Relaxed crystal structures

Zn2Ti3O8 (P63mc), relaxed in HSE06:
{"group": "P6_3mc", "cell": {"a": 5.907, "c": 9.399}, "sites": [["Zn", "2b", "1/3", "2/3", 0], ["Zn", "2b", "1/3", "2/3", 0.389], ["Ti", "6c", 0.1623, 0.8377, 0.6744], ["O", "2a", 0, 0, 0.0686], ["O", "2b", "1/3", "2/3", 0.7843], ["O", "6c", 0.1615, 0.8385, 0.2724], ["O", "6c", 0.4819, 0.5181, 0.5537]]}

In3(PO4)2 (I-43d), relaxed in HSE06:
{"group": "I-43d", "cell": {"a": 11.212}, "sites": [["In", "24d", 0.2558, 0, 0.25], ["P", "16c", 0.0464, 0.0464, 0.0464], ["O", "16c", 0.2159, 0.2159, 0.2159], ["O", "48e", 0.0354, 0.3805, 0.1277]]}

InPO4 (Cmcm), no spin, relaxed in HSE06:
{"group": "Cmcm", "cell": {"a": 5.324, "b": 8.08, "c": 6.842}, "sites": [["In", "4a", 0, 0, 0], ["P", "4c", 0, 0.3501, 0.25], ["O", "8f", 0, 0.2505, 0.0631], ["O", "8g", 0.2389, 0.4627, 0.25]]}
